Relaxed surfaces of Lu6WO12 (R-3)

Miller indices refer to the conventional cell with roughly a = 9.5 Å, c = 9.1 Å. A slab's termination, or an adsorbate's site, needn't be the most stable one. Unless it was free, the lattice is the bulk crystal's, which may come from another functional.

A (21-31) slab (24 Lu, 48 O and 4 W atoms), relaxed in r2SCAN+rVV10:
76
Lattice="6.3003 0 0 2.8944 12.8756 0 0 0 26.2944" pbc="T T F"
O 6.351 7.492 7.587
O 3.078 9.146 7.768
O 6.037 11.24 7.877
O 3.043 5.786 8.004
O 0.396 0.247 8.205
O 2.786 1.548 8.311
Lu 7.218 9.375 8.345
Lu 4.366 7.481 8.355
Lu 7.292 12.772 8.595
O 1.425 3.672 8.747
Lu 4.06 10.792 8.724
Lu 3.891 3.997 8.771
Lu 7.379 6.026 8.752
W 1.068 1.845 8.908
O 5.454 2.318 9.066
O 5.357 5.511 9.314
O 8.214 10.994 9.446
O 5.221 9.11 9.584
O 7.905 7.872 9.91
O 4.07 0.149 10.658
O 1.26 1.603 10.687
O 3.849 3.859 10.851
O 4.087 11.297 10.921
O 1.36 5.592 11.174
Lu 4.996 1.966 11.398
O 3.736 6.978 11.357
Lu 5.383 5.485 11.495
Lu 8.273 11.366 11.552
W 1.986 7.438 11.685
Lu 4.892 9.382 11.692
Lu 1.998 3.531 11.866
Lu 5.171 12.793 11.973
O 6.341 7.672 12.136
O 2.509 9.203 12.09
O 6.173 3.498 12.328
O 6.328 10.956 12.39
O 3.227 1.845 12.638
O 6.12 0.379 12.675
O 2.11 7.02 13.619
O 5.003 5.554 13.656
O 4.796 9.318 13.904
O 2.057 3.9 13.967
O 8.615 11.071 14.205
O 4.784 12.602 14.158
Lu 5.953 7.481 14.321
Lu 6.232 3.868 14.429
Lu 6.232 10.892 14.602
W 9.139 12.836 14.61
Lu 2.851 8.908 14.743
Lu 2.847 1.914 14.799
O 4.494 0.421 14.938
Lu 3.234 5.433 14.897
O 0.569 1.806 15.12
O 4.381 3.54 15.444
O 7.037 8.977 15.373
O 6.97 5.796 15.607
O 4.16 7.249 15.636
O 3.219 12.403 16.384
O 5.904 11.164 16.71
O 2.911 9.281 16.848
O 2.873 1.888 16.981
O 2.776 5.081 17.228
W 7.162 5.553 17.386
Lu 0.851 1.373 17.542
Lu 4.339 3.402 17.523
O 6.805 3.727 17.547
Lu 7.064 9.482 17.57
Lu 3.833 7.502 17.699
Lu 3.906 10.9 17.949
Lu 6.758 12.793 17.939
O 5.444 5.851 17.983
O 7.834 7.152 18.089
O 5.187 1.613 18.29
O 5.087 9.035 18.418
O 8.046 11.128 18.526
O 4.774 12.782 18.707

A (0001) slab (24 Lu, 48 O and 4 W atoms), relaxed in r2SCAN+rVV10:
76
Lattice="9.568 0 0 4.784 8.2861 0 0 0 26.4173" pbc="T T F"
O 1.632 0.368 7.72
O 8.433 1.229 7.72
O 4.287 6.689 7.72
O 10.753 4.017 8.059
O 7.67 5.251 8.059
O 10.281 7.304 8.059
W 0 0 8.531
Lu 8.755 3.444 8.523
Lu 11.775 5.86 8.523
Lu 8.173 7.268 8.523
Lu 6.26 0.878 8.932
Lu 2.414 2.426 8.932
Lu 5.678 4.982 8.932
O 4.018 0.999 9.192
O 6.694 2.981 9.192
O 3.64 4.307 9.192
O 10.062 1.582 9.736
O 5.907 7.067 9.736
O 12.735 7.923 9.736
O 8.961 4.013 10.666
O 11.18 5.754 10.666
O 8.563 6.805 10.666
O 5.979 1.136 11.086
O 2.778 2.54 11.086
O 5.595 4.61 11.086
Lu 3.921 0.695 11.431
Lu 7.006 3.049 11.431
Lu 3.425 4.543 11.431
W 9.568 5.524 11.757
Lu 10.364 2.095 11.901
Lu 6.201 6.549 11.901
Lu 12.139 7.928 11.901
O 1.967 0.283 12.284
O 8.339 1.562 12.284
O 4.046 6.441 12.284
O 10.586 4.28 12.772
O 7.982 5.264 12.772
O 10.136 7.028 12.772
O 4.216 1.258 13.646
O 6.37 3.022 13.646
O 3.766 4.006 13.646
O 10.306 1.845 14.133
O 6.013 6.724 14.133
O 12.385 8.003 14.133
Lu 2.213 0.358 14.516
Lu 8.151 1.737 14.516
Lu 3.988 6.191 14.516
W 4.784 2.762 14.66
Lu 10.927 3.743 14.986
Lu 7.346 5.238 14.986
Lu 10.431 7.591 14.986
O 8.757 3.676 15.331
O 11.574 5.746 15.331
O 8.373 7.15 15.331
O 5.789 1.481 15.751
O 3.172 2.532 15.751
O 5.391 4.273 15.751
O 1.617 0.363 16.681
O 8.445 1.219 16.681
O 4.29 6.704 16.681
O 10.712 3.979 17.225
O 7.658 5.306 17.225
O 10.334 7.287 17.225
Lu 8.674 3.304 17.486
Lu 11.938 5.86 17.486
Lu 8.092 7.408 17.486
W 0 0 17.886
Lu 6.179 1.018 17.894
Lu 2.576 2.426 17.894
Lu 5.597 4.842 17.894
O 4.071 0.982 18.358
O 6.681 3.035 18.358
O 3.599 4.269 18.358
O 10.065 1.597 18.697
O 5.919 7.057 18.697
O 12.72 7.918 18.697

A (11-20) slab (18 Lu, 36 O and 3 W atoms), relaxed in r2SCAN+rVV10:
57
Lattice="6.3003 0 0 -1.9296 7.9692 0 0 0 29.2881" pbc="T T F"
Lu 1.374 3.054 7.863
O 2.245 5.022 7.855
O 0.384 1.204 8.452
O 3.176 2.508 8.587
Lu 4.171 4.447 8.742
O -1.304 6.469 8.806
O 0 4.035 9.034
Lu 0.909 6.221 9.112
O 2.59 7.664 9.397
W 6.283 0.034 9.793
O 1.919 0.094 10.398
Lu 3.423 1.738 10.629
O 4.215 3.894 10.72
O 5.697 1.478 10.977
O 1.223 5.497 11.017
Lu -0.009 3.636 11.346
O 4.21 6.901 11.514
O 1.961 3.012 11.789
Lu 3.08 4.977 12.154
Lu 0.244 6.992 12.385
O 3.379 0.918 12.645
O -0.699 5.026 13.055
Lu 5.339 0.265 13.199
O 2.118 6.39 13.442
O -0.359 2.483 13.585
Lu 1.966 2.109 13.791
O 1.111 0.072 13.898
O 3.499 3.794 14.079
W -0.965 3.985 14.644
O 0.872 4.176 15.21
O 3.26 7.897 15.39
Lu 2.405 5.86 15.497
O 4.73 5.486 15.703
O 2.253 1.58 15.846
Lu -0.969 7.704 16.089
O 5.07 2.943 16.233
O 0.992 7.051 16.643
Lu 4.127 0.977 16.903
Lu 1.291 2.993 17.134
O 2.409 4.957 17.5
O 0.161 1.068 17.774
Lu 4.38 4.333 17.943
O 3.148 2.472 18.272
O -1.326 6.491 18.311
O 0.156 4.075 18.568
Lu 0.947 6.231 18.659
O 2.452 7.875 18.89
W -1.912 7.935 19.496
O 1.781 0.305 19.892
Lu 3.462 1.748 20.177
O 4.371 3.934 20.254
O 5.674 1.5 20.482
Lu 0.2 3.522 20.546
O 1.195 5.461 20.702
O 3.987 6.765 20.836
O 2.126 2.947 21.433
Lu 2.997 4.915 21.425

A (01-12) slab (18 Lu, 36 O and 3 W atoms), relaxed in r2SCAN+rVV10:
57
Lattice="6.3003 0 0 0 9.568 0 0 0 28.0358" pbc="T T F"
O 3.751 3.63 7.61
Lu 3.576 5.478 8.464
O 1.388 5.905 8.611
Lu 2.949 2.509 9.072
O 0.791 3.159 9.12
O 3.712 7.482 9.133
O 5.296 5.298 9.893
Lu 1.843 8.135 9.87
O 2.098 0.742 9.963
W 0.816 4.832 10.019
O 6.117 8.962 10.109
O 2.778 4.378 10.237
Lu 0.085 1.444 10.477
O 4.349 2.073 10.71
Lu 4.936 7.426 10.911
O 1.107 6.375 11.166
O 0.336 3.737 11.592
O 3.069 8.396 11.635
Lu 4.379 4.035 11.855
Lu 3.004 0.911 12.034
O 0.744 1.04 12.525
O 4.076 6.054 12.454
O 2.948 2.843 13.009
O 6.071 7.989 12.974
Lu 2.207 7.023 13.094
O 4.525 0.626 13.655
Lu 0.979 3.362 13.741
O 5.198 4.041 13.929
W 0 0 14.018
O 1.102 5.527 14.107
Lu 5.321 6.206 14.295
O 1.775 8.942 14.381
Lu 4.093 2.545 14.942
O 3.353 6.725 15.027
O 0.229 1.579 15.062
O 5.556 8.528 15.511
O 2.225 3.514 15.582
Lu 3.296 8.657 16.002
Lu 1.922 5.533 16.181
O 3.231 1.172 16.4
O 5.965 5.831 16.444
O 5.194 3.193 16.87
Lu 1.364 2.142 17.125
O 1.951 7.495 17.326
Lu 6.215 8.124 17.558
O 3.523 5.19 17.799
O 0.183 0.606 17.926
W 5.484 4.736 18.016
O 1.004 4.27 18.142
O 4.202 8.826 18.073
Lu 4.457 1.433 18.166
O 2.588 2.086 18.903
O 5.509 6.409 18.916
Lu 3.351 7.059 18.964
O 4.912 3.663 19.424
Lu 2.725 4.09 19.571
O 2.55 5.938 20.425

A (10-10) slab (24 Lu, 48 O and 4 W atoms), relaxed in r2SCAN+rVV10:
76
Lattice="9.0891 0 0 0 9.568 0 0 0 26.0018" pbc="T T F"
O 0.346 1.027 7.48
O 6.515 3.269 7.761
Lu 8.557 3.207 7.866
O 3.802 5.24 7.872
O 8.178 5.369 7.864
Lu 6.01 5.361 8.314
Lu 3.275 7.187 8.536
O 1.11 8.097 8.507
O 5.389 7.388 8.571
W 0.141 0.061 8.987
O 3.768 1.974 9.122
Lu 2.922 3.94 9.397
O 8.047 1.607 9.472
Lu 5.854 2.306 9.474
O 0.642 3.909 9.506
Lu 0.094 6.153 9.586
O 7.994 8.504 9.84
O 2.334 5.982 10.016
O 5.034 4.256 10.138
O 1.162 0.577 10.391
O 7.087 5.817 10.432
O 3.607 8.349 10.401
Lu 5.83 8.085 10.53
O 5.518 0.658 10.743
Lu 3.345 0.868 10.889
Lu 0.2 2.605 11.255
O 2.414 2.831 11.362
O 7.05 3.182 11.423
W 6.045 4.841 11.729
O 0.467 6.704 11.76
O 4.941 6.365 11.89
Lu 2.739 6.991 11.853
Lu 8.869 8.669 12.344
O 6.716 8.693 12.513
Lu 6.349 1.31 12.648
O 8.574 1.17 12.776
O 1.987 8.947 12.811
O 4.966 3.79 12.894
O 4.123 0.994 13.108
O 0.515 3.614 13.226
O 7.103 5.405 13.191
Lu 2.74 3.474 13.354
O 2.373 5.659 13.489
Lu 0.22 5.682 13.658
Lu 6.35 7.361 14.149
O 4.148 7.987 14.112
O 8.622 7.648 14.242
W 3.044 9.511 14.273
O 2.039 1.602 14.578
O 6.675 1.953 14.639
Lu 8.889 2.179 14.747
Lu 5.744 3.916 15.113
O 3.571 4.126 15.259
Lu 3.259 6.267 15.472
O 7.927 4.207 15.611
O 5.482 6.003 15.601
O 2.003 8.535 15.57
O 4.055 0.528 15.864
O 6.755 8.37 15.985
O 1.095 5.848 16.162
Lu 8.995 8.199 16.415
O 8.447 0.875 16.496
Lu 3.235 2.478 16.528
O 1.042 3.177 16.53
Lu 6.167 0.844 16.604
O 5.321 2.81 16.88
W 8.948 4.723 17.015
O 3.7 6.964 17.431
O 7.979 6.255 17.495
Lu 5.815 7.165 17.465
Lu 3.08 8.991 17.688
Lu 0.533 1.577 18.136
O 0.911 8.983 18.138
O 5.287 9.112 18.13
O 2.574 1.515 18.241
O 8.743 3.757 18.522

A (41-50) slab (36 Lu, 72 O and 6 W atoms), relaxed in r2SCAN+rVV10:
114
Lattice="9.0891 0 0 3.0297 14.6153 0 0 0 26.6583" pbc="T T F"
O 3.636 2.01 7.488
O 9.412 10.685 7.666
Lu 5.618 2.272 8.025
O 9.623 7.909 8.066
O 6.624 13.007 8.402
Lu 2.651 3.687 8.503
O 9.567 3.766 8.498
Lu 8.645 12.658 8.492
O 5.466 0.396 8.766
O 0.83 0.242 8.853
Lu 2.984 0.396 8.918
W 9.129 9.407 8.936
O 4.835 3.887 9.145
Lu 9.315 5.831 9.051
O 2.343 5.626 9.209
O 3.813 11.408 9.385
O 7.123 5.383 9.664
O 8.019 10.932 9.702
O 6.99 2.578 9.824
O 7.835 8.307 9.804
Lu 9.266 2.045 9.856
Lu 5.872 11.698 9.894
O 2.423 2.244 9.987
Lu 2.948 13.236 10.136
O 3.756 7.924 10.246
O 9.717 13.138 10.232
O 10.255 9.577 10.335
Lu 5.815 7.682 10.394
W 6.054 4.229 10.627
O 5.548 9.813 10.791
Lu 6.204 0.659 10.903
Lu 3.365 9.905 10.85
O 4.944 13.33 11.016
O 8.385 0.469 11.14
O 9.583 6.057 11.111
O 4.993 5.638 11.219
Lu 2.773 6.3 11.163
O 4.042 0.172 11.38
O 5.071 2.829 11.663
Lu 9.279 11.495 11.673
O 11.477 11.691 11.748
O 0.609 2.707 11.921
O 7.089 12.087 11.93
Lu 8.822 7.896 12.014
Lu 2.849 2.444 12.101
O 7.1 4.369 12.232
O 6.598 7.909 12.319
O 2.453 4.6 12.517
O 1.914 7.979 12.6
W 6.07 13.655 12.56
Lu 9.338 4.607 12.826
Lu 6.262 10.101 12.837
O 8.529 9.82 12.872
O 6.601 0.818 13.046
O 1.962 0.509 13.056
Lu 8.834 1.131 13.116
O 4.022 9.621 13.116
Lu 6.315 6.177 13.542
O 5.067 12.302 13.542
O 8.548 6.489 13.612
O 4.098 6.798 13.603
Lu 5.811 2.7 13.833
Lu 2.827 11.822 13.821
O 9.649 12.103 13.786
O 3.607 2.708 14.141
W 3.02 8.268 14.098
O 7.175 13.944 14.058
O 11.58 14.014 14.339
O 8.049 2.939 14.426
Lu 3.211 4.864 14.557
Lu 9.356 14.027 14.644
O 5.451 4.601 14.737
O 11.089 9.836 14.728
O 6.701 10.232 14.91
O 0.988 4.479 14.995
Lu 8.899 10.428 14.986
O 2.017 7.136 15.278
O 1.067 1.669 15.439
Lu 3.286 1.008 15.495
O 5.566 1.251 15.547
O 6.764 6.839 15.518
O 4.145 8.593 15.643
Lu 8.944 6.648 15.755
Lu 5.724 12.018 15.808
O 3.541 12.11 15.867
W 9.095 3.079 16.031
O 7.923 12.346 16.323
Lu 3.274 14.241 16.265
O 8.462 8.785 16.426
O 5.333 13.999 16.413
Lu 6.141 8.687 16.522
O 3.636 5.064 16.672
O 8.158 4.729 16.835
Lu 5.882 5.262 16.802
Lu 3.217 10.225 16.765
O 10.343 13.616 16.854
O 8.025 1.924 16.995
O 10.16 10.991 16.956
O 5.276 10.515 17.273
O 3.717 1.681 17.449
O 1.225 3.421 17.513
Lu 5.834 1.477 17.608
Lu 3.075 6.912 17.741
W 9.049 12.516 17.723
O 5.229 7.066 17.805
O 9.682 6.911 17.892
O 5.581 3.541 18.161
Lu 3.409 3.62 18.155
Lu 9.533 9.265 18.166
O 2.465 8.916 18.256
Lu 9.53 5.035 18.634
O 8.555 14.014 18.592
O 8.766 11.238 18.992
O 2.424 5.297 19.171

A (01-11) slab (36 Lu, 72 O and 6 W atoms), relaxed in r2SCAN+rVV10:
114
Lattice="9.568 0 0 -4.784 12.2992 0 0 0 28.7398" pbc="T T F"
Lu 2.173 0.863 7.812
O 3.397 11.468 7.877
O 5.976 7.432 8.101
O -3.264 11.117 8.342
O 3.925 0.243 8.669
O 2.588 2.591 8.826
O 0.363 1.009 8.927
Lu 1.412 12.163 8.874
Lu 4.131 7.605 8.993
W 4.627 11.45 9.213
O 2.112 8.018 9.514
Lu -2.481 7.149 9.765
O 4.323 9.658 9.777
O 0.558 10.552 9.797
O 3.622 5.623 9.854
O 5.929 1.516 10.035
Lu -1.564 10.89 10.015
Lu 0.811 2.864 10.057
O 3.141 11.946 10.365
Lu 3.929 1.856 10.462
O 6.385 5.155 10.484
O 8.374 2.942 10.569
Lu 1.52 6.5 10.828
O -0.685 6.605 10.832
O -2.042 8.997 10.839
O 5.217 7.391 10.916
Lu 2.181 9.699 10.898
O -3.706 11.45 10.902
O 0.864 4.522 11.449
W 4.745 5.472 11.368
O 2.022 2.077 11.535
Lu 7.327 1.463 11.656
O 4.265 3.685 11.738
O -1.068 12.162 11.686
Lu -1.352 4.695 11.775
Lu 5.544 9.415 11.9
O 1.189 8.15 12.139
O 3.194 6.115 12.36
Lu -0.896 8.124 12.544
O 1.553 11.275 12.519
O 3.539 9.311 12.595
Lu 1.419 0.414 12.752
O 8.793 0.687 13.027
O 5.404 1.391 13.045
Lu 2.249 3.803 12.99
O 5.763 5.506 12.999
O 7.598 3.173 13.133
W 0.023 11.938 13.386
O -2.832 8.388 13.466
O -0.666 10.122 13.572
O -4.039 10.833 13.615
O -0.919 6.094 13.673
Lu 2.532 7.774 13.829
Lu 3.385 11.089 13.927
Lu 5.641 3.439 14.041
O 1.196 2.242 14.109
O 3.151 0.177 14.267
O 1.633 5.405 14.472
O 3.588 3.34 14.631
Lu 8.711 2.143 14.699
Lu 6.183 6.793 14.813
Lu -2.532 10.108 14.911
O 4.039 7.049 15.124
O 0.919 11.787 15.067
O 0.666 7.759 15.167
O 2.832 9.494 15.273
W -0.023 5.944 15.354
O 6.754 2.409 15.607
O 8.589 0.077 15.741
O -0.62 4.191 15.695
O 5.559 4.895 15.712
Lu 2.535 1.779 15.75
Lu 3.365 5.169 15.988
O 6.029 8.57 16.145
O -1.553 6.607 16.221
Lu 0.896 9.758 16.196
O -3.194 11.767 16.38
O -1.189 9.731 16.601
Lu 4.024 8.467 16.84
Lu 6.136 0.887 16.965
O 0.519 1.898 17.001
Lu 7.025 4.119 17.084
O 1.068 5.719 17.053
O 2.762 3.505 17.205
O 3.92 1.061 17.29
W 0.039 0.11 17.371
O 3.706 6.431 17.838
Lu -2.181 8.182 17.842
O 4.351 10.491 17.823
O 2.042 8.885 17.9
O 0.685 11.276 17.908
Lu -1.52 11.382 17.912
O 5.978 2.64 18.17
O 7.967 0.428 18.256
Lu 0.855 3.726 18.278
O 6.427 5.936 18.375
Lu 3.973 2.718 18.683
O -1.145 4.067 18.704
Lu 1.564 6.992 18.725
O -0.558 7.33 18.943
O -3.622 12.258 18.886
O 5.245 8.223 18.963
Lu 2.481 10.733 18.975
O -2.112 9.863 19.225
W 4.941 6.432 19.527
Lu 5.437 10.277 19.747
O 4.421 4.573 19.812
O 2.196 2.991 19.914
Lu -1.412 5.719 19.866
O 0.859 5.339 20.07
O 3.264 6.765 20.398
O 3.592 10.45 20.639
Lu 2.611 4.72 20.927
O 6.171 6.413 20.862

A (23-52) slab (36 Lu, 72 O and 6 W atoms), relaxed in r2SCAN+rVV10:
114
Lattice="11.456 0 0 -5.5873 11.9557 0 0 0 26.0883" pbc="T T F"
Lu 1.886 7.785 7.744
O 7.375 3.056 7.838
O 0.065 9.067 7.826
O 4.963 0.173 8.207
O 2.743 9.53 8.338
Lu 9.128 1.881 8.541
O 10.684 0.147 8.569
Lu 1.107 10.937 8.643
O 0.256 6.741 8.664
O 6.348 6.377 8.828
O -2.379 9.44 8.813
Lu 5.605 2.248 8.868
O 4.101 3.849 8.911
O -2.444 6.82 8.891
W -1.137 8.068 8.941
Lu 7.785 4.797 9.011
O 9.617 3.776 9.085
O 2.904 6.993 9.329
O 7.504 0.834 9.381
Lu -2.304 11.705 9.446
Lu 6.983 8.243 9.656
O 1.484 1.073 9.817
Lu 4.66 5.689 9.965
O 0.82 4.045 10.075
W 11.382 0.07 10.236
O -4.552 10.458 10.17
Lu 2.649 3.04 10.303
O 4.238 1.498 10.4
O 6.413 3.73 10.405
Lu 3.272 8.996 10.515
O 10.136 1.523 10.629
Lu 1.303 6.038 10.575
O 1.5 10.346 10.612
O 5.094 7.924 10.678
O -0.72 8.222 10.674
Lu -1.008 3.735 11.008
O 4.312 10.914 11.01
O 3.054 5.032 11.32
O -1.666 11.002 11.297
Lu 8.086 0.301 11.429
O 8.407 5.056 11.485
O 7.619 8.032 11.606
O -0.325 5.692 11.931
O 1.817 7.818 12.016
O 8.046 2.458 12.135
Lu -2.057 6.986 12.143
Lu 0.048 9.862 12.105
O 0.557 0.148 12.245
W 6.938 4.015 12.242
O 5.728 5.5 12.203
O 2.794 2.555 12.442
Lu -3.384 10.254 12.407
Lu 4.365 1.035 12.502
O 0.614 11.924 12.597
Lu 5.659 7.67 12.801
O 5.478 2.997 12.972
O -0.44 3.102 13
O -1.682 8.948 13.088
O 3.856 9.053 13.116
Lu 3.675 4.38 13.288
O 8.72 0.125 13.491
O 6.539 9.494 13.646
Lu 4.969 11.014 13.586
Lu 1.261 1.796 13.681
W 2.395 8.035 13.846
O -2.68 11.901 13.843
Lu -0.065 5.064 13.946
O 3.605 6.55 13.886
Lu 9.286 2.188 13.983
O 1.288 9.592 13.953
O 7.517 4.232 14.072
O -1.798 6.358 14.157
O 1.714 4.017 14.482
O 0.927 6.994 14.603
Lu 1.248 11.748 14.66
O -0.457 1.047 14.792
O 6.28 7.018 14.768
O 5.021 1.136 15.079
Lu -1.115 8.315 15.08
O -1.403 3.828 15.415
O 4.24 4.126 15.41
O 7.834 1.704 15.476
Lu 8.031 6.012 15.513
O -0.802 10.527 15.459
Lu 6.062 3.054 15.573
O 2.921 8.319 15.684
O 5.096 10.552 15.689
Lu 6.685 9.009 15.785
W 3.539 0.024 15.852
O 2.43 1.592 15.918
O -2.942 8.005 16.013
Lu 4.674 6.36 16.124
O -3.606 10.976 16.272
Lu 2.351 3.807 16.432
Lu 0.182 0.345 16.643
O 1.83 11.216 16.707
O 6.43 5.057 16.759
O -0.284 8.273 17.004
W -0.985 3.982 17.148
Lu 1.548 7.253 17.078
O 0.321 5.23 17.197
O 5.233 8.2 17.177
Lu 3.728 9.802 17.22
O 0.257 2.61 17.276
O 2.986 5.672 17.26
Lu 8.226 1.112 17.446
O -2.379 5.309 17.424
Lu 0.206 10.169 17.547
O -1.35 11.902 17.52
O 6.59 2.52 17.75
O 4.37 11.877 17.881
O 9.269 2.983 18.263
Lu 7.447 4.264 18.345
O 1.959 8.994 18.25

A (5-2-31) slab (36 Lu, 72 O and 6 W atoms), relaxed in r2SCAN+rVV10:
114
Lattice="6.3003 0 0 1.4763 20.4893 0 0 0 27.4942" pbc="T T F"
O 3.77 14.172 7.845
Lu 4.727 16.159 7.812
O 2.531 11.7 8.296
O 5.595 18.085 8.265
O 6.493 15.474 8.482
Lu 2.672 6.816 8.647
O 4.62 6.104 8.9
O 3.446 8.672 8.895
Lu 7.522 17.339 8.998
W 3.503 12.915 9.138
O 3.358 16.817 9.2
O 6.225 10.112 9.518
O 5.297 12.85 9.62
O 2.088 19.246 9.599
Lu 1.39 3.3 9.712
O 0.33 1.459 9.804
Lu 5.32 8.204 9.795
Lu 4.289 18.975 9.794
O 1.117 7.671 9.884
Lu 1.977 9.907 9.892
O 2.279 5.261 10.04
O 3.228 2.7 10.252
O 2.559 14.005 10.296
Lu 6.645 14.404 10.389
O 5.987 20.258 10.412
Lu 4.341 4.619 10.614
O 3.397 11.5 10.639
O 1.224 16.406 10.826
W 6.25 0.043 10.902
O 6.426 4.097 11.108
Lu 5.576 11.23 11.275
Lu 3.325 16.014 11.369
O 1.9 0.003 11.492
O 5.04 6.555 11.509
O 4.578 17.84 11.495
Lu 0.977 6.224 11.6
O 4.735 9.172 11.744
O 5.258 15.255 11.778
O 1.273 10.322 11.971
Lu 3.412 1.586 12.135
O 6.768 13.026 12.068
O 7.582 19.119 12.336
O 5.674 1.201 12.36
O 2.645 7.494 12.389
Lu 2.422 12.189 12.463
Lu 6.465 17.106 12.529
O 4.235 3.654 12.59
W 4.371 7.768 12.926
O 4.548 11.939 13.098
Lu 6.3 3.222 13.231
O 2.988 14.327 13.154
Lu 3.632 18.996 13.175
O 2.553 16.927 13.255
O 1.311 5.065 13.377
O 6.311 7.702 13.407
O 1.974 2.477 13.568
Lu 5.348 13.916 13.565
O 3.362 0.28 13.926
Lu 1.464 9.331 13.929
O 6.801 15.545 14.088
O 5.501 18.181 14.117
O 4.259 6.32 14.239
Lu 3.18 4.251 14.319
O 3.824 8.919 14.34
Lu 6.812 20.025 14.263
O 2.263 11.307 14.396
W 2.441 15.479 14.569
O 2.577 19.593 14.904
Lu 6.648 6.141 14.965
Lu 4.39 11.058 15.031
O 5.962 1.556 15.134
O 4.167 15.753 15.105
O 5.53 4.127 15.158
Lu 1.924 1.172 15.359
O 6.344 10.221 15.426
O 5.539 12.925 15.523
O 1.554 7.991 15.717
O 2.077 14.075 15.751
Lu 5.835 17.023 15.894
O 3.435 2.755 16.002
O 2.234 5.407 16
O 1.771 16.691 15.985
Lu 3.486 7.233 16.125
Lu 1.236 12.017 16.219
O 6.687 19.15 16.387
W 5.386 2.714 16.592
O 5.588 6.841 16.669
O 3.415 11.747 16.856
Lu 2.47 18.628 16.88
O 0.825 2.989 17.083
Lu 6.467 8.843 17.105
O 2.108 0.057 17.242
O 4.253 9.241 17.199
O 4.533 17.986 17.454
Lu 4.835 13.34 17.603
O 5.695 15.576 17.61
O 5.005 1.298 17.69
Lu 2.523 4.272 17.7
Lu 1.492 15.043 17.699
Lu 5.422 19.947 17.782
O 4.724 4.001 17.895
O 1.515 10.396 17.874
O 6.888 13.135 17.977
O 3.454 6.429 18.294
W 3.309 10.332 18.356
Lu 5.59 5.907 18.496
O 3.366 14.575 18.599
O 2.192 17.143 18.594
Lu 4.14 16.431 18.848
O 6.619 7.773 19.012
O 1.217 5.162 19.229
O 4.281 11.546 19.198
O 3.042 9.074 19.65
Lu 2.085 7.087 19.682
